Relaxed structures from a DFT study of interstitial Cr in Ge4Se3S (P-1)

They can include metastable forms and reference structures, such as a clean host or a free molecule. Learned potentials proposed many of the starting structures, and made any amorphous part.

A periodic cell (CrGe32S8Se24, atomic moments summing to 3.3 μB), relaxed in r2SCAN+rVV10:
65
Lattice="-11.7588 0.0165 -0.0215 3.5389 -2.9523 -10.8487 -3.7098 -11.5476 0.0072" pbc="T T T"
Ge -5.921 -13.456 -9.58
Ge -11.821 -13.428 -9.536
Ge -9.348 -10.539 -9.458
Ge -6.937 -7.675 -9.515
Ge -1.071 -7.733 -9.529
Ge -4.559 -4.81 -9.499
Ge -3.446 -10.604 -9.424
Ge 1.39 -4.814 -9.413
Se -8.425 -13.801 -9.293
Se -1.134 -5.196 -9.31
Se -5.967 -10.954 -9.199
Se -0.101 -10.926 -9.166
Se -3.574 -8.072 -9.198
Se -9.446 -8.022 -9.173
Se -7.021 -5.166 -9.155
Se -2.538 -13.828 -9.147
S -8.877 -10.937 -7.067
S -3.982 -5.211 -7.11
Se -1.75 -2.341 -7.052
S -3 -10.929 -7.028
Se -6.527 -8.054 -6.996
Se -0.68 -8.019 -7
S -10.018 -5.128 -7.043
Se -7.667 -2.213 -7.002
Ge -8.938 -13.283 -6.866
Ge -1.515 -4.912 -6.818
Ge -6.465 -10.59 -6.699
Ge -12.378 -10.535 -6.682
Ge -4.016 -7.646 -6.671
Ge -9.94 -7.52 -6.668
Ge -2.938 -13.332 -6.622
Ge -7.592 -4.742 -6.57
Cr -3.759 -3.327 -5.547
Ge -5.873 -4.069 -4.325
Ge -10.249 -9.733 -4.13
Ge -4.341 -9.72 -4.096
Ge -7.892 -6.961 -4.121
Ge -2.054 -6.889 -4.052
Ge -9 -1.157 -4.115
Ge 0.307 -3.876 -4.013
Ge -2.98 -1.205 -3.998
Se -10.175 -12.267 -3.865
Se -5.403 -6.534 -3.87
Se -4.207 -12.232 -3.776
S -7.87 -9.378 -3.78
S -1.978 -9.323 -3.759
Se -11.312 -6.432 -3.826
S -8.973 -3.533 -3.776
S -2.5 -3.555 -3.609
Se -5.907 -3.604 -1.805
Se -10.767 -9.337 -1.642
Se -4.901 -9.334 -1.612
Se -2.479 -6.484 -1.555
Se -8.357 -6.437 -1.639
Se -3.534 -0.69 -1.559
Se -9.384 -0.644 -1.621
Se -11.713 -3.593 -1.49
Ge -13.281 -9.661 -1.414
Ge -7.415 -9.7 -1.41
Ge -8.444 -3.881 -1.447
Ge -6.035 -1.113 -1.387
Ge -10.85 -6.801 -1.341
Ge -4.998 -6.797 -1.343
Ge -0.097 -1.079 -1.252
Ge -2.508 -3.954 -1.247

A periodic cell (CrGe32S8Se24, atomic moments summing to 3.3 μB), relaxed in r2SCAN+rVV10:
65
Lattice="-11.7588 0.0165 -0.0215 3.5389 -2.9523 -10.8487 -3.7098 -11.5476 0.0072" pbc="T T T"
Ge -7.002 -7.593 -9.625
Ge -5.872 -13.479 -9.506
Ge -1.16 -7.599 -9.528
Ge -11.713 -13.413 -9.433
Ge -9.285 -10.538 -9.418
Ge -3.34 -10.513 -9.405
Ge -4.54 -4.758 -9.38
Ge 1.327 -4.747 -9.418
Se -5.862 -10.921 -9.32
Se -9.502 -7.993 -9.301
Se -7.05 -5.112 -9.183
Se -8.379 -13.768 -9.141
Se -2.477 -13.78 -9.134
Se -0.01 -10.896 -9.106
Se -3.624 -7.994 -9.127
Se -1.192 -5.095 -9.144
Se -6.539 -8.04 -7.06
S -2.966 -10.892 -7.013
S -8.729 -10.822 -7.005
Se -0.669 -7.952 -6.995
S -9.962 -5.14 -7.026
S -4.104 -5.08 -6.974
Se -1.742 -2.175 -6.997
Ge -10.002 -7.478 -6.896
Se -7.623 -2.169 -6.929
Ge -6.262 -10.602 -6.841
Ge -8.82 -13.301 -6.573
Ge -2.935 -13.297 -6.628
Ge -12.351 -10.483 -6.627
Ge -7.576 -4.756 -6.597
Ge -1.722 -4.707 -6.63
Ge -4.042 -7.481 -6.546
Cr -8.446 -8.85 -5.429
Ge -7.997 -6.589 -4.256
Ge -12.773 -12.637 -4.075
Ge -10.512 -9.749 -4.142
Ge -2.06 -6.952 -4.068
Ge -5.377 -4 -4.133
Ge 0.363 -3.912 -4.081
Ge -6.901 -12.588 -4.028
Ge -4.461 -9.704 -4.045
Se -11.314 -6.444 -3.855
Se -10.245 -12.232 -3.805
Se -4.362 -12.241 -3.792
S -7.237 -9.914 -3.829
Se -5.453 -6.528 -3.841
S -3.036 -3.655 -3.759
S -9.005 -3.485 -3.784
S -1.919 -9.349 -3.75
Se -8.368 -6.439 -1.751
Se -10.683 -9.319 -1.695
Se -2.476 -6.504 -1.586
Se -6.008 -3.573 -1.646
Se -11.884 -3.542 -1.612
Se -9.45 -0.643 -1.58
Ge -7.33 -9.758 -1.477
Se -4.77 -9.38 -1.514
Se -3.533 -0.788 -1.499
Ge -13.247 -9.641 -1.424
Ge -10.837 -6.797 -1.374
Ge -8.524 -3.908 -1.439
Ge -2.662 -3.94 -1.427
Ge -4.97 -6.858 -1.305
Ge -6.061 -1.064 -1.279
Ge -0.2 -1.02 -1.286

A periodic cell (CrGe32S8Se24, charge +1, atomic moments summing to 3.9 μB), relaxed in r2SCAN+rVV10:
65
Lattice="-11.7588 0.0165 -0.0215 3.5389 -2.9523 -10.8487 -3.7098 -11.5476 0.0072" pbc="T T T"
Ge -7.006 -7.608 -9.6
Ge -5.861 -13.474 -9.501
Ge -11.723 -13.442 -9.46
Ge -1.18 -7.602 -9.548
Ge 1.294 -4.744 -9.454
Ge -9.283 -10.549 -9.421
Ge -3.346 -10.517 -9.402
Ge -4.537 -4.753 -9.375
Se -5.862 -10.922 -9.307
Se -9.514 -8 -9.32
Se -7.061 -5.119 -9.16
Se -8.373 -13.764 -9.135
Se -2.487 -13.779 -9.144
Se -0.005 -10.923 -9.113
Se -3.641 -7.994 -9.134
Se -1.219 -5.101 -9.148
Se -6.549 -8.05 -7.05
S -9.996 -5.133 -7.066
S -2.961 -10.9 -7.011
S -8.729 -10.837 -7.005
Se -0.684 -7.962 -7.012
S -4.116 -5.076 -6.987
Se -1.743 -2.173 -6.995
Ge -10.027 -7.467 -6.944
Se -7.617 -2.228 -6.95
Ge -6.268 -10.61 -6.833
Ge -12.356 -10.485 -6.655
Ge -7.604 -4.768 -6.668
Ge -2.937 -13.311 -6.636
Ge -4.04 -7.478 -6.574
Ge -1.725 -4.705 -6.631
Ge -5.097 -1.781 -6.597
Cr -8.506 -8.842 -5.456
Ge -7.87 -6.647 -4.174
Ge -10.561 -9.799 -4.142
Ge -2.035 -6.961 -4.076
Ge -5.379 -3.925 -4.121
Ge 0.369 -3.929 -4.069
Ge -9.071 -1.134 -4.078
Ge -6.903 -12.561 -4.016
Ge -4.449 -9.691 -4.043
Se -10.261 -12.253 -3.804
Se -4.372 -12.225 -3.804
S -7.277 -9.777 -3.782
Se -11.299 -6.453 -3.848
Se -5.399 -6.469 -3.828
S -3.044 -3.58 -3.766
S -8.991 -3.539 -3.779
S -1.892 -9.355 -3.746
Se -10.666 -9.342 -1.684
Se -8.323 -6.466 -1.704
Se -2.457 -6.474 -1.596
Se -6.001 -3.557 -1.631
Se -11.895 -3.53 -1.611
Se -9.455 -0.664 -1.582
Se -4.752 -9.361 -1.514
Se -3.547 -0.753 -1.497
Ge -13.233 -9.661 -1.415
Ge -7.31 -9.731 -1.409
Ge -10.82 -6.82 -1.376
Ge -8.504 -3.919 -1.425
Ge -2.664 -3.917 -1.426
Ge -4.935 -6.842 -1.276
Ge -6.072 -1.04 -1.267
Ge -0.213 -1.01 -1.305

A periodic cell (CrGe72S18Se54, atomic moments summing to 3.3 μB), relaxed in r2SCAN+rVV10:
145
Lattice="7.2487 8.5952 -10.8559 7.1351 8.7137 10.8612 10.3895 -8.62 10.8881" pbc="T T T"
S 5.639 6.437 -7.06
Se 7.887 9.208 -7.085
Ge 8.099 6.626 -6.876
Ge 13.425 4.633 -4.084
Ge 7.517 4.696 -4.051
Ge 9.951 7.597 -4.073
Se 10.067 5.039 -3.87
S 7.205 7.361 -3.886
S 12.487 7.951 -3.764
Se 4.707 2.164 -1.657
Se 10.586 2.16 -1.617
Se 12.99 5.067 -1.597
Ge 7.066 7.534 -1.552
Se 9.622 7.904 -1.552
Se 11.906 10.847 -1.627
Se 7.168 4.948 -1.527
Ge 11.758 13.38 -1.452
Ge 2.19 1.837 -1.445
Ge 8.05 1.802 -1.423
Ge 13.923 1.83 -1.449
Ge 10.469 4.705 -1.383
Ge 12.88 7.623 -1.433
Ge 9.407 10.444 -1.372
Ge 4.644 4.687 -1.341
Ge 6.059 1.049 1.348
Ge 17.813 1.049 1.292
Ge 11.908 1.069 1.31
Ge 15.669 12.512 1.337
Ge 8.495 3.905 1.441
Ge 14.355 3.926 1.415
Ge 10.862 6.83 1.36
Ge 16.752 6.783 1.393
Ge 13.286 9.699 1.447
Se 15.623 15.07 1.527
Se 15.296 0.679 1.555
Se 8.353 6.449 1.632
Se 3.559 0.66 1.66
Se 9.431 0.672 1.667
Se 17.749 3.545 1.659
Se 5.967 3.578 1.671
Se 11.835 3.596 1.664
Se 14.236 6.439 1.67
Se 16.657 9.319 1.67
Se 10.769 9.367 1.676
Se 13.157 12.236 1.672
S 4.164 -2.248 3.777
S 10.039 -2.241 3.825
Se 12.355 0.698 3.835
S 3.065 3.544 3.804
S 14.817 3.512 3.812
S 8.917 3.552 3.817
Se 5.388 6.481 3.848
S 7.848 9.319 3.788
S 13.74 9.316 3.819
Se 16.077 12.23 3.837
Se 6.467 0.695 3.854
Ge 14.783 1.167 3.945
Se 11.258 6.488 3.869
Se 17.153 6.456 3.89
Se 10.19 12.261 3.861
Ge 7.913 6.891 4.119
Ge 6.539 -1.859 4.153
Ge 12.422 -1.871 4.171
Ge 3.174 1.139 4.182
Ge 8.975 1.128 4.158
Ge 5.449 3.929 4.154
Ge 11.295 3.939 4.162
Ge 17.221 3.891 4.206
Ge 13.782 6.899 4.164
Ge 10.225 9.699 4.157
Ge 16.127 9.676 4.161
Ge 12.71 12.655 4.201
Cr 16.347 -0.172 5.444
Ge 16.808 2.09 6.647
Ge 14.251 -1.07 6.686
Ge 7.585 4.742 6.73
Ge 9.923 7.561 6.744
Ge 12.465 10.496 6.733
Ge 12.082 -4.008 6.767
Ge 8.643 -1.001 6.771
Ge 5.126 1.737 6.757
Ge 10.959 1.818 6.763
Ge 19.345 4.693 6.75
Ge 13.428 4.795 6.758
Ge 15.733 7.611 6.816
Ge 18.234 10.519 6.761
Se 8.707 -3.561 7.017
Se 14.604 -3.563 7.022
Se 7.646 2.197 7.028
Se 13.484 2.227 6.993
Se 19.366 2.156 7.005
Se 12.448 7.948 7.033
Se 18.283 7.971 7.03
S 11.035 -0.617 7.059
S 9.969 5.132 7.074
S 21.722 5.12 7.078
S 15.804 5.173 7.071
S 14.807 10.804 7.099
S 20.625 10.908 7.064
Se 14.037 -0.675 9.133
Se 16.409 2.206 9.13
Se 9.211 -6.448 9.212
Se 11.626 -3.538 9.245
Se 7.039 5.101 9.206
Se 12.915 5.092 9.248
Se 18.796 5.077 9.222
Se 9.464 8.014 9.226
Se 21.214 7.997 9.239
Se 8.195 -0.692 9.26
Se 10.553 2.236 9.252
Se 15.363 7.957 9.312
Ge 11.483 -0.994 9.425
Ge 16.265 4.749 9.427
Ge 10.389 4.773 9.443
Ge 9.115 -3.908 9.508
Ge 8.054 1.842 9.528
Ge 13.925 1.853 9.472
Ge 6.953 7.641 9.469
Ge 12.851 7.623 9.548
Ge 18.706 7.614 9.513
Ge 15.388 -1.819 12.236
Ge 14.305 3.97 12.222
Ge 20.198 3.959 12.239
Ge 13.025 -4.731 12.31
Ge 11.935 1.052 12.301
Ge 17.83 1.057 12.301
Ge 10.914 6.843 12.267
Ge 16.742 6.841 12.318
Ge 22.622 6.841 12.296
Se 12.875 -2.189 12.493
Se 15.296 0.727 12.497
Se 11.792 3.596 12.496
Se 17.683 3.601 12.492
Se 14.218 6.51 12.53
Se 20.12 6.501 12.54
S 12.377 0.692 14.665
Se 14.707 3.63 14.719
Ge 12.435 -1.733 14.991
Ge 14.761 1.073 14.985
Ge 11.348 4.042 14.987
Ge 17.232 4.034 14.987
Ge 14.4 -1.05 17.61
Ge 16.884 1.917 17.593
Se 16.933 -0.637 17.869
S 19.268 2.29 17.943

A periodic cell (CrGe72S18Se54, charge +2, atomic moments summing to 3.3 μB), relaxed in r2SCAN+rVV10:
145
Lattice="7.2487 8.5952 -10.8559 7.1351 8.7137 10.8612 10.3895 -8.62 10.8881" pbc="T T T"
Cr 9.763 7.828 -7.277
S 5.37 6.364 -6.975
Ge 7.455 6.911 -5.992
Ge 10.354 10.144 -5.943
Ge 7.581 4.6 -4.106
Ge 10.128 7.492 -4.144
Se 10.107 4.993 -3.832
S 12.473 7.952 -3.79
Se 9.516 7.925 -1.697
Se 11.915 10.843 -1.653
Se 10.593 2.148 -1.643
Se 4.708 2.166 -1.644
Se 7.13 5.071 -1.642
Se 13.027 5.051 -1.63
Ge 7.006 7.585 -1.452
Ge 8.068 1.834 -1.426
Ge 13.94 1.833 -1.407
Ge 2.179 1.917 -1.42
Ge 12.902 7.579 -1.382
Ge 11.759 13.413 -1.446
Ge 4.605 4.704 -1.349
Ge 10.527 4.672 -1.304
Ge 9.444 10.433 -1.326
Ge 11.894 1.055 1.339
Ge 10.876 6.821 1.348
Ge 16.731 6.859 1.346
Ge 6.007 1.017 1.36
Ge 17.775 1.043 1.389
Ge 8.482 3.901 1.422
Ge 14.362 3.929 1.426
Ge 13.318 9.723 1.436
Ge 15.701 12.689 1.382
Se 3.509 0.662 1.646
Se 9.386 0.695 1.618
Se 15.265 0.688 1.635
Se 5.95 3.583 1.629
Se 11.834 3.594 1.626
Se 8.36 6.46 1.586
Se 14.217 6.477 1.614
Se 10.781 9.362 1.598
Se 16.635 9.392 1.638
Se 13.163 12.274 1.628
Se 17.737 3.584 1.671
Se 15.618 15.208 1.711
S 4.265 -2.294 3.839
S 10.011 -2.228 3.779
Se 12.312 0.706 3.845
S 8.917 3.565 3.79
S 14.786 3.572 3.798
Se 5.423 6.526 3.833
Se 17.147 6.503 3.847
S 7.847 9.34 3.756
S 13.728 9.355 3.799
Se 10.17 12.239 3.842
Se 6.417 0.715 3.857
Se 18.161 0.732 3.92
S 3.123 3.688 3.918
Se 11.274 6.485 3.851
Se 16.063 12.308 3.866
Ge 12.384 -1.854 4.121
Ge 6.585 -1.823 4.146
Ge 8.952 1.136 4.113
Ge 14.821 1.14 4.112
Ge 11.307 3.923 4.117
Ge 5.542 3.997 4.116
Ge 17.169 3.958 4.137
Ge 7.937 6.924 4.064
Ge 13.806 6.923 4.108
Ge 10.229 9.698 4.08
Ge 16.115 9.745 4.131
Ge 12.687 12.633 4.111
Ge 18.588 12.63 4.139
Ge 16.777 1.84 6.647
Ge 9.967 7.511 6.603
Ge 6.228 -3.994 6.719
Ge 14.4 -1.064 6.713
Ge 8.689 -1.032 6.719
Ge 11 1.758 6.703
Ge 7.556 4.803 6.718
Ge 13.465 4.753 6.693
Ge 19.35 4.883 6.723
Ge 15.811 7.558 6.709
Ge 12.348 10.545 6.716
Ge 18.288 10.513 6.721
Ge 12.054 -4.003 6.756
Ge 5.169 1.75 6.785
Se 8.745 -3.576 7.025
Se 14.581 -3.588 7.038
S 16.856 -0.628 6.992
Se 7.627 2.225 6.99
Se 13.519 2.196 6.997
Se 19.33 2.259 7.009
S 9.964 5.121 7.018
S 15.85 5.131 7.042
Se 12.451 7.979 6.974
Se 18.331 7.962 7.024
S 14.744 10.916 7.046
S 11.073 -0.656 7.066
S 21.731 5.163 7.08
S 20.664 10.893 7.076
Se 8.162 -0.664 9.223
Se 14.04 -0.685 9.215
Se 10.554 2.224 9.207
Se 16.451 2.213 9.16
Se 7.042 5.126 9.218
Se 12.942 5.093 9.184
Se 18.818 5.089 9.218
Se 15.362 8.006 9.217
Se 9.405 8.06 9.166
Se 9.222 -6.438 9.261
Se 11.647 -3.549 9.256
Se 21.237 8.001 9.259
Ge 11.509 -1.006 9.448
Ge 10.425 4.752 9.381
Ge 16.29 4.762 9.415
Ge 9.135 -3.899 9.537
Ge 13.941 1.849 9.503
Ge 8.051 1.863 9.531
Ge 12.869 7.621 9.46
Ge 18.724 7.628 9.538
Ge 6.883 7.654 9.517
Ge 10.554 7.118 11.368
Ge 15.377 -1.791 12.221
Ge 14.271 4.011 12.221
Ge 20.176 3.976 12.229
Ge 11.917 1.11 12.265
Ge 17.79 1.081 12.284
Ge 16.683 6.863 12.267
Ge 22.635 6.863 12.344
Ge 13.021 -4.762 12.365
Se 12.88 -2.196 12.507
Se 15.269 0.752 12.479
Se 11.763 3.64 12.495
Se 17.655 3.62 12.472
Se 14.171 6.541 12.5
Se 20.101 6.508 12.498
S 12.366 0.732 14.639
Se 14.684 3.66 14.717
Ge 12.427 -1.679 14.982
Ge 14.75 1.107 14.975
Ge 17.212 4.066 14.967
Ge 14.43 -0.998 17.616
Ge 16.878 1.937 17.631
Se 16.953 -0.616 17.901
S 19.265 2.294 17.961

A periodic cell (CrGe72S18Se54, charge +1, atomic moments summing to 3.9 μB), relaxed in r2SCAN+rVV10:
145
Lattice="7.2487 8.5952 -10.8559 7.1351 8.7137 10.8612 10.3895 -8.62 10.8881" pbc="T T T"
Cr 9.68 7.845 -7.419
S 5.435 6.366 -7
Ge 7.56 6.874 -6.02
Ge 10.33 10.036 -6.009
Ge 7.587 4.605 -4.101
Ge 10.129 7.528 -4.096
Se 10.113 5.006 -3.813
S 12.487 7.957 -3.764
Se 4.725 2.177 -1.661
Se 10.596 2.147 -1.629
Se 7.132 5.081 -1.629
Se 13.025 5.061 -1.621
Se 9.527 7.929 -1.627
Se 11.921 10.849 -1.624
Ge 8.072 1.83 -1.426
Ge 13.941 1.838 -1.414
Ge 2.199 1.917 -1.421
Ge 7.009 7.6 -1.436
Ge 12.905 7.597 -1.374
Ge 11.771 13.406 -1.438
Ge 4.613 4.711 -1.348
Ge 10.526 4.674 -1.294
Ge 9.448 10.447 -1.311
Ge 6.012 1.022 1.342
Ge 11.899 1.048 1.352
Ge 17.778 1.055 1.411
Ge 8.48 3.906 1.426
Ge 14.37 3.928 1.434
Ge 10.873 6.824 1.351
Ge 16.744 6.864 1.355
Ge 13.316 9.72 1.435
Ge 15.702 12.671 1.358
Se 3.509 0.7 1.552
Se 9.387 0.694 1.629
Se 15.264 0.689 1.633
Se 5.952 3.587 1.628
Se 11.84 3.588 1.637
Se 8.36 6.461 1.605
Se 14.229 6.477 1.628
Se 10.782 9.361 1.619
Se 13.166 12.265 1.621
Se 15.57 15.191 1.584
Se 17.731 3.597 1.664
Se 16.642 9.399 1.652
S 10.014 -2.226 3.787
S 8.918 3.565 3.796
S 14.796 3.569 3.805
Se 5.41 6.515 3.843
S 7.853 9.343 3.771
S 13.733 9.353 3.803
Se 10.179 12.25 3.847
S 4.227 -2.27 3.893
Se 6.394 0.722 3.851
Se 12.31 0.708 3.858
Se 18.114 0.775 3.949
S 3.1 3.635 3.882
Se 11.277 6.485 3.857
Se 17.148 6.514 3.858
Se 16.06 12.336 3.86
Ge 12.387 -1.851 4.12
Ge 8.93 1.136 4.122
Ge 14.829 1.134 4.114
Ge 11.308 3.923 4.125
Ge 5.502 3.972 4.119
Ge 17.181 3.963 4.138
Ge 7.926 6.922 4.081
Ge 13.812 6.922 4.119
Ge 10.236 9.708 4.097
Ge 16.114 9.774 4.142
Ge 12.707 12.644 4.107
Ge 6.542 -1.824 4.163
Ge 18.593 12.669 4.162
Ge 9.979 7.505 6.591
Ge 6.223 -3.985 6.73
Ge 12.068 -3.997 6.748
Ge 14.455 -1.055 6.714
Ge 8.683 -1.02 6.734
Ge 10.998 1.769 6.72
Ge 16.794 1.844 6.673
Ge 7.583 4.775 6.703
Ge 13.476 4.751 6.698
Ge 19.36 4.849 6.721
Ge 15.812 7.565 6.719
Ge 12.374 10.54 6.704
Ge 18.279 10.525 6.729
Ge 5.172 1.773 6.777
Se 8.742 -3.566 7.02
Se 14.599 -3.584 7.032
S 16.895 -0.618 7.021
Se 7.676 2.215 7.001
Se 13.522 2.198 7.003
Se 19.34 2.241 7.022
S 9.986 5.119 7.023
Se 12.46 7.975 6.972
Se 18.332 7.969 7.023
S 14.765 10.897 7.049
S 11.072 -0.646 7.069
S 15.859 5.139 7.05
S 21.739 5.149 7.078
S 20.659 10.899 7.072
Se 9.413 8.058 9.136
Se 9.224 -6.435 9.248
Se 11.647 -3.543 9.245
Se 8.171 -0.661 9.24
Se 14.045 -0.678 9.214
Se 10.572 2.221 9.229
Se 16.455 2.219 9.189
Se 7.053 5.11 9.198
Se 12.959 5.095 9.19
Se 18.825 5.088 9.215
Se 15.375 8.002 9.228
Se 21.235 8.007 9.247
Ge 11.514 -1 9.447
Ge 10.444 4.749 9.389
Ge 16.298 4.763 9.423
Ge 9.135 -3.895 9.528
Ge 8.064 1.869 9.534
Ge 13.944 1.857 9.51
Ge 6.896 7.633 9.518
Ge 12.882 7.623 9.464
Ge 18.726 7.627 9.536
Ge 10.554 7.119 11.341
Ge 15.381 -1.784 12.229
Ge 14.268 4.023 12.23
Ge 20.178 3.977 12.233
Ge 11.92 1.133 12.278
Ge 17.799 1.084 12.297
Ge 16.672 6.864 12.276
Ge 22.636 6.863 12.336
Ge 13.019 -4.748 12.354
Se 12.882 -2.175 12.502
Se 15.277 0.758 12.488
Se 17.661 3.621 12.484
Se 11.765 3.664 12.504
Se 14.157 6.549 12.507
Se 20.095 6.506 12.501
S 12.374 0.733 14.649
Se 14.692 3.662 14.728
Ge 12.432 -1.681 14.979
Ge 14.755 1.11 14.983
Ge 17.216 4.071 14.976
Ge 14.436 -1.012 17.609
Ge 16.884 1.936 17.62
Se 16.957 -0.615 17.896
S 19.271 2.299 17.956

A periodic cell (CrGe72S18Se54, charge +3, atomic moments summing to 2.6 μB), relaxed in r2SCAN+rVV10:
145
Lattice="7.2487 8.5952 -10.8559 7.1351 8.7137 10.8612 10.3895 -8.62 10.8881" pbc="T T T"
Cr 9.767 7.865 -7.253
S 5.378 6.346 -6.947
Ge 7.438 6.919 -5.981
Ge 10.4 10.144 -5.891
Ge 7.589 4.604 -4.092
Ge 10.146 7.468 -4.13
Ge 12.417 10.291 -4.046
Se 10.113 4.979 -3.82
S 12.491 7.925 -3.772
Se 9.532 7.898 -1.691
Se 11.918 10.833 -1.663
Se 10.598 2.134 -1.641
Se 4.701 2.151 -1.622
Se 13.043 5.031 -1.621
Se 7.139 5.053 -1.632
Ge 8.074 1.829 -1.427
Ge 13.948 1.816 -1.397
Ge 2.169 1.92 -1.428
Ge 7.025 7.564 -1.448
Ge 11.765 13.412 -1.442
Ge 4.609 4.694 -1.336
Ge 10.544 4.654 -1.286
Ge 12.925 7.555 -1.347
Ge 9.445 10.404 -1.328
Ge 11.889 1.053 1.334
Ge 16.734 6.867 1.338
Ge 6.017 0.989 1.408
Ge 17.754 1.054 1.364
Ge 8.498 3.886 1.428
Ge 14.364 3.928 1.419
Ge 10.886 6.811 1.352
Ge 13.335 9.716 1.443
Ge 15.735 12.693 1.44
Se 9.376 0.688 1.624
Se 15.255 0.686 1.636
Se 5.961 3.555 1.644
Se 11.835 3.59 1.625
Se 8.368 6.448 1.585
Se 14.222 6.478 1.614
Se 10.792 9.357 1.586
Se 16.633 9.403 1.642
Se 13.193 12.274 1.64
Se 3.489 0.595 1.704
Se 17.738 3.589 1.677
Se 15.686 15.245 1.778
S 10.016 -2.235 3.778
Se 12.305 0.7 3.843
S 8.924 3.56 3.797
S 14.78 3.576 3.796
Se 5.434 6.509 3.841
Se 17.145 6.51 3.844
S 7.858 9.335 3.751
S 13.732 9.348 3.805
Se 10.184 12.23 3.847
S 4.252 -2.273 3.882
Se 6.434 0.701 3.884
Se 18.158 0.729 3.898
Se 11.28 6.478 3.855
Se 16.073 12.298 3.904
S 3.161 3.65 3.954
Ge 12.385 -1.857 4.126
Ge 8.974 1.134 4.12
Ge 14.811 1.148 4.112
Ge 11.315 3.917 4.12
Ge 5.578 3.987 4.128
Ge 17.159 3.965 4.141
Ge 7.949 6.92 4.062
Ge 13.811 6.915 4.111
Ge 10.24 9.687 4.07
Ge 16.12 9.726 4.138
Ge 12.699 12.606 4.121
Ge 18.593 12.634 4.149
Ge 6.591 -1.837 4.16
Ge 16.802 1.81 6.594
Ge 9.978 7.5 6.589
Ge 6.242 -4.014 6.727
Ge 14.4 -1.097 6.701
Ge 8.71 -1.05 6.721
Ge 11.011 1.743 6.693
Ge 13.473 4.745 6.689
Ge 7.546 4.812 6.727
Ge 19.377 4.89 6.714
Ge 15.819 7.549 6.708
Ge 12.345 10.543 6.733
Ge 18.307 10.495 6.724
Ge 12.056 -4.014 6.757
Se 8.757 -3.591 7.03
Se 14.584 -3.612 7.049
S 16.883 -0.661 6.961
Se 7.595 2.215 6.971
Se 13.524 2.185 6.989
Se 19.355 2.244 6.987
S 9.962 5.11 7.01
S 15.86 5.123 7.034
Se 18.343 7.944 7.028
Se 6.576 7.997 7.013
Se 12.461 7.975 6.971
S 14.742 10.926 7.046
S 11.092 -0.67 7.068
S 21.752 5.16 7.085
S 20.679 10.874 7.084
Se 16.476 2.192 9.121
Se 8.178 -0.672 9.227
Se 14.067 -0.703 9.205
Se 10.549 2.222 9.196
Se 7.051 5.122 9.233
Se 12.948 5.075 9.181
Se 18.831 5.06 9.208
Se 15.368 8.001 9.218
Se 9.406 8.057 9.166
Se 9.229 -6.449 9.268
Se 11.663 -3.561 9.261
Se 21.249 7.984 9.267
Ge 10.429 4.746 9.367
Ge 16.303 4.736 9.402
Ge 12.88 7.603 9.446
Ge 9.149 -3.91 9.544
Ge 11.534 -1.018 9.451
Ge 13.971 1.831 9.489
Ge 8.047 1.852 9.524
Ge 18.736 7.598 9.545
Ge 6.88 7.653 9.514
Ge 10.575 7.094 11.314
Ge 15.39 -1.808 12.231
Ge 14.277 4.004 12.224
Ge 20.192 3.967 12.235
Ge 11.916 1.118 12.268
Ge 17.796 1.073 12.282
Ge 16.674 6.856 12.27
Ge 13.024 -4.782 12.381
Ge 22.651 6.864 12.363
Se 12.895 -2.225 12.522
Se 15.274 0.737 12.477
Se 11.768 3.65 12.503
Se 17.669 3.611 12.47
Se 14.16 6.533 12.512
Se 20.122 6.498 12.503
S 12.372 0.727 14.639
Se 14.693 3.648 14.718
Ge 12.423 -1.68 14.995
Ge 14.76 1.096 14.974
Ge 17.22 4.056 14.964
Ge 14.442 -0.998 17.621
Ge 16.885 1.93 17.633
S 19.273 2.281 17.957

A periodic cell (CrGe32S8Se24, charge +2, atomic moments summing to 3.3 μB), relaxed in r2SCAN+rVV10:
65
Lattice="-11.7588 0.0165 -0.0215 3.5389 -2.9523 -10.8487 -3.7098 -11.5476 0.0072" pbc="T T T"
Ge -11.855 -13.393 -9.646
Ge -1.06 -7.671 -9.597
Ge -5.981 -13.404 -9.533
Ge -9.334 -10.599 -9.466
Ge -3.474 -10.616 -9.497
Ge -6.978 -7.621 -9.5
Ge 1.341 -4.804 -9.468
Se -2.565 -13.816 -9.256
Se -0.116 -10.897 -9.28
Se -9.45 -8.052 -9.284
Ge -4.569 -4.774 -9.29
Se -8.46 -13.798 -9.238
Se -6.006 -10.884 -9.239
Se -3.559 -8.051 -9.189
Se -7.073 -5.104 -9.25
Se -1.183 -5.158 -9.149
S -8.92 -10.914 -7.078
S -3.027 -10.876 -7.121
Se -0.7 -7.963 -7.089
S -10.003 -5.152 -7.113
Se -7.638 -2.249 -7.106
Se -6.636 -7.989 -7.004
Se -1.813 -2.128 -7.037
S -4.215 -5.018 -6.898
Ge -2.999 -13.279 -6.777
Ge -0.642 -10.496 -6.797
Ge -9.937 -7.559 -6.768
Ge -8.827 -13.31 -6.725
Ge -6.536 -10.541 -6.719
Ge -7.634 -4.804 -6.745
Ge -1.888 -4.566 -6.325
Ge -4.258 -7.386 -6.233
Ge -8.846 -1.306 -4.838
Ge -6.925 -12.667 -4.183
Ge -8.002 -6.961 -4.197
Ge -5.458 -3.965 -4.207
Ge -11.255 -3.923 -4.159
Ge -10.33 -9.807 -4.115
Ge -4.379 -9.742 -4.15
Ge -1.997 -6.942 -4.132
Se -4.39 -12.27 -3.888
Se -11.252 -6.503 -3.86
Se -5.44 -6.529 -3.912
S -3.039 -3.565 -3.92
S -8.903 -3.507 -3.863
Se -10.246 -12.355 -3.826
S -7.933 -9.366 -3.803
S -1.998 -9.326 -3.822
Cr -7.777 -2.18 -2.061
Se -9.597 -0.572 -1.804
Se -4.903 -9.382 -1.669
Se -2.46 -6.445 -1.67
Se -11.8 -3.577 -1.69
Se -10.813 -9.403 -1.627
Se -8.352 -6.6 -1.604
Se -5.829 -3.722 -1.612
Se -3.519 -0.688 -1.611
Ge -13.32 -9.647 -1.451
Ge -2.556 -3.913 -1.497
Ge -7.438 -9.697 -1.423
Ge -4.934 -6.879 -1.354
Ge -0.25 -1.085 -1.381
Ge -10.881 -6.875 -1.335
Ge -8.213 -4.381 -0.528
Ge -5.698 -1.213 -0.514
